Relaxed surfaces of Tb2Ge2O7 (P41212)

Miller indices refer to the conventional cell with roughly a = 6.8 Å, c = 12.4 Å. A slab's termination, or an adsorbate's site, needn't be the most stable one. Unless it was free, the lattice is the bulk crystal's, which may come from another functional.

A (001) slab (8 Ge, 28 O and 8 Tb atoms), relaxed in r2SCAN:
44
Lattice="6.8337 0 0 0 6.8337 0 0 0 28.0888" pbc="T T F"
O 3.499 3.058 7.528
Tb 3.703 1 8.151
Ge 3.976 4.322 8.58
O 2.959 5.758 8.602
O 5.606 4.758 8.846
O 5.329 1.215 9.381
O 2.325 1.299 9.803
O 3.698 3.765 10.396
O 1.179 3.946 10.735
Tb 2.26 6.033 10.85
Ge 2.345 2.689 10.851
Ge 5.656 0.703 11.002
Tb 5.893 4.338 11.014
O 0.156 6.431 11.096
O 4.44 6.349 11.611
O 5.794 2.178 11.923
O 2.384 1.868 12.394
O 2.132 5.872 13.167
O 6.344 4.581 13.374
O 3.917 3.668 13.92
Tb 4.29 5.866 13.937
Ge 0.635 5.78 14.025
Ge 2.782 2.363 14.064
O 6.333 0.251 14.169
Tb 5.96 2.449 14.152
O 3.906 1.164 14.714
O 1.285 2.455 14.922
O 1.033 5.285 15.695
O 4.456 5.595 16.165
O 5.811 2.933 16.478
O 3.261 3.014 16.993
Tb 4.358 0.922 17.075
Ge 4.595 4.12 17.086
Tb 1.157 2.616 17.239
Ge 1.072 6.106 17.238
O 2.238 0.529 17.354
O 6.553 0.348 17.693
O 1.091 4.716 18.285
O 4.921 4.632 18.708
O 4.645 1.341 19.242
Ge 6.275 0.905 19.509
O 0.458 2.341 19.487
Tb 6.548 4.416 19.938
O 6.752 6.475 20.561

A (101) slab (16 Ge, 56 O and 16 Tb atoms), relaxed in r2SCAN with the first 38 atoms held:
88
Lattice="6.8337 0 0 0 14.2075 0 0 0 27.7347" pbc="T T F"
Ge 1.048 3.811 11.744
O 4.395 5.021 11.733
Tb 2.566 0.433 11.819
Ge 6.155 0.358 11.82
Ge 2.369 11.023 11.804
O 1.341 5.548 11.943
O 4.688 1.209 12.207
O 6.406 7.962 12.163
O 2.309 2.75 12.425
O 6.628 3.276 12.822
O 3.622 10.402 12.833
Ge 0.679 6.827 12.978
Tb 4.268 6.866 13.041
Tb 5.822 10.122 13.055
O 1.108 11.019 13.064
O 0.428 0.28 13.216
Tb 4.428 3.24 13.177
O 2.146 7.61 13.488
O 2.894 13.461 13.681
O 6.311 6.18 14.053
O 5.563 12.031 14.247
O 3.844 5.153 14.519
Tb 1.012 2.194 14.558
O 4.525 8.622 14.671
Tb 2.405 9.519 14.68
Tb 0.851 12.775 14.693
Ge 4.096 12.814 14.756
O 3.211 2.157 14.913
O 0.206 9.239 14.901
O 5.726 2.683 15.31
O 1.271 4.225 15.528
O 2.989 11.679 15.572
O 4.757 14.093 15.791
Tb 5.982 5.001 15.915
Ge 2.738 5.075 15.915
Ge 5.786 8.618 15.931
O 0.978 0.413 16.002
Ge 4.465 1.623 15.99
O 2.44 2.57 7.76
O 5.416 1.548 7.901
Ge 3.884 2.012 8.59
O 4.102 8.681 8.602
Tb 0.608 1.771 8.759
O 4.634 11.87 8.789
O 0.532 12.499 8.928
Tb 1.213 5.595 8.961
Tb 2.689 12.615 8.967
O 3.256 5.583 9.084
O 3.01 0.625 9.435
O 1.297 7.751 9.406
O 5.933 5.939 9.533
O 4.56 3.178 9.787
Ge 2.855 8.538 9.779
Ge 5.998 11.925 9.831
Tb 5.844 8.292 9.917
O 0.882 3.658 10.009
Ge 4.549 4.943 9.999
O 2.258 10.177 10.257
O 0.53 0.972 10.726
O 6.109 10.384 10.718
O 3.861 7.905 11.096
O 2.506 12.602 11.104
O 5.638 12.993 11.252
O 2.221 6.648 16.483
O 5.922 7.039 16.63
O 0.444 11.736 16.638
O 3.947 4.462 17.008
O 2.692 9.257 17.017
O 5.675 9.464 17.478
Ge 1.132 0.491 17.736
O 4.299 1.776 17.726
Tb 2.427 11.349 17.818
O 1.144 2.255 17.947
Ge 2.581 7.716 17.903
Ge 6.272 11.103 17.956
O 2.516 13.702 18.201
O 6.427 4.808 18.3
O 4.714 11.89 18.329
O 6.673 14.058 18.651
Tb 6.106 7.026 18.768
O 3.949 7.142 18.807
Tb 4.63 14.046 18.773
O 1.217 7.771 18.945
Tb 4.025 3.662 18.975
Ge 0.467 3.422 19.145
O 0.685 10.96 19.133
O 1.999 3.886 19.834
O 5.857 2.863 19.975

A (201) slab (32 Ge, 112 O and 32 Tb atoms), relaxed in r2SCAN:
176
Lattice="6.8337 0 0 0 25.8325 0 0 0 28.4225" pbc="T T F"
O 4.24 9.983 7.693
O 0.613 17.707 8.022
O 0.798 21.015 8.04
O 6.167 23.652 8.245
O 2.415 4.194 8.347
O 3.68 25.142 8.267
O 3.961 21.031 8.484
O 0.878 1.14 8.571
O 1.454 9.01 8.589
Tb 5.692 0.041 8.681
O 5.13 2.37 8.69
O 6.034 15.373 8.739
Ge 0.881 19.432 8.69
Tb 1.479 6.637 8.758
Ge 2.944 9.929 8.845
O 3.463 7.09 8.976
Tb 5.987 9.607 8.962
Ge 0.421 22.552 9.05
O 6.153 7.382 9.106
O 2.13 11.563 9.14
Tb 4.075 23.04 9.137
Ge 3.789 3.42 9.166
Ge 6.204 17.135 9.292
O 4.492 17.467 9.35
Tb 0.549 3.067 9.355
O 3.368 14.248 9.397
Tb 2.504 16.632 9.375
O 5.771 12.561 9.541
O 1.871 23.354 9.528
Ge 5.181 14.158 9.642
O 4.94 4.726 9.726
O 2.235 18.922 9.707
Ge 4.809 6.489 9.844
Tb 2.265 25.777 9.829
O 6.441 19.058 9.867
Tb 4.331 19.872 10.09
O 4.017 9.648 10.243
O 0.87 5.254 10.313
Ge 2.543 12.807 10.267
O 6.233 21.899 10.324
O 2.877 2.457 10.367
O 0.501 16.746 10.631
O 0.129 25.48 10.595
O 4.4 25.042 10.669
O 6.476 9.905 11.209
O 3.893 21.818 11.309
O 1.201 13.263 11.356
O 2.796 16.024 11.435
O 0.427 2.686 11.543
O 4.665 6.898 11.548
O 3.709 12.391 11.477
O 5.391 14.602 11.504
O 1.406 7.514 11.6
Tb 5.91 12.027 11.732
Tb 1.112 18.862 11.834
Ge 5.727 25.267 11.762
Ge 1.053 5.79 11.937
O 3.301 18.882 12.164
Ge 0.711 8.985 12.339
O 2.414 0.368 12.383
Tb 4.275 8.976 12.351
O 1.327 20.977 12.406
Tb 0.82 15.364 12.465
Ge 4.063 15.43 12.471
Tb 6.013 21.793 12.521
Tb 2.563 2.545 12.633
O 2.176 9.885 12.571
O 5.885 19.48 12.554
Ge 2.741 21.972 12.612
Ge 6.151 2.44 12.849
O 2.351 4.943 12.781
O 1.936 23.513 12.828
O 5.593 0.764 12.94
O 4.687 3.376 12.895
O 5.884 23.944 12.894
O 6.681 5.556 13.143
O 5.01 16.752 13.147
Ge 4.594 18.525 13.232
Tb 4.485 5.576 13.402
Tb 2.463 11.966 13.372
O 6.354 8.637 13.548
O 4.584 11.031 13.517
O 3.101 14.434 13.53
O 1.047 17.391 13.501
Ge 2.387 25.017 13.62
O 0.252 11.708 13.65
O 3.838 21.677 13.955
O 0.429 2.786 14.195
O 3.846 7.71 14.228
O 0.421 14.651 14.468
Ge 5.804 11.311 14.802
O 3.669 24.621 14.772
O 2.937 1.859 14.874
O 4.464 18.937 14.922
O 6.518 21.894 14.892
O 1.167 25.298 14.905
Tb 1.068 4.92 15.02
Tb 5.88 24.362 15.05
Ge 1.177 17.804 15.191
O 3.264 4.94 15.279
O 1.594 19.576 15.275
O 1.27 7.12 15.528
O 2.176 9.732 15.482
O 2.467 12.385 15.528
O 5.768 5.553 15.641
Ge 2.734 8.056 15.573
O 5.352 12.815 15.594
Tb 5.979 7.951 15.789
Ge 6.158 14.356 15.811
O 5.593 0.611 15.851
Tb 2.596 14.536 15.902
O 2.468 16.849 15.868
O 5.83 10.128 16.039
O 4.744 15.352 16.016
Ge 0.646 20.898 15.952
Tb 4.237 20.965 15.957
Tb 0.858 1.52 16.072
Ge 4.128 1.511 16.084
O 6.717 17.446 16.258
Ge 4.47 4.706 16.486
Tb 4.529 17.466 16.588
Ge 2.311 11.062 16.661
Tb 2.494 24.301 16.69
O 4.822 2.982 16.822
O 1.248 3.598 16.875
O 3.844 7.81 16.88
O 1.974 21.726 16.918
O 0.292 23.937 16.946
O 6.213 20.304 16.987
O 0.476 14.51 17.113
O 4.617 23.066 17.067
O 3.059 0.591 17.214
O 3.546 10.848 17.827
O 0.983 11.286 17.753
O 3.918 19.582 17.791
O 4.287 5.242 18.109
O 6.294 8.039 18.055
O 2.816 14.429 18.099
O 0.6 0.848 18.179
Ge 5.959 23.521 18.155
Tb 0.915 16.457 18.332
Ge 1.392 4.007 18.579
Tb 5.682 10.551 18.594
O 3.024 17.27 18.555
O 1.524 5.77 18.696
O 5.652 17.406 18.716
Ge 1.764 22.17 18.78
O 5.288 12.974 18.894
O 2.354 23.768 18.881
Tb 5.92 19.696 19.048
O 6.785 22.08 19.025
Tb 3.965 7.429 19.068
O 1.075 18.862 19.073
Ge 2.787 19.193 19.131
O 2.736 3.114 19.316
Ge 0.372 7.076 19.257
Tb 0.658 13.288 19.286
O 5.547 24.766 19.283
O 0.046 3.406 19.447
Ge 3.838 13.777 19.373
Tb 2.57 0.889 19.461
Ge 6.361 0.567 19.578
Tb 4.896 3.859 19.665
O 1.713 8.126 19.732
Tb 2.276 10.455 19.741
Ge 4.298 16.896 19.732
O 2.617 20.956 19.683
O 4.871 1.486 19.834
O 4.295 9.356 19.852
O 0.544 15.298 19.939
O 5.832 6.302 20.076
O 0.263 11.187 20.155
O 2.751 12.677 20.177
O 4.215 15.314 20.383
O 4.03 18.621 20.4
O 0.823 0.513 20.729
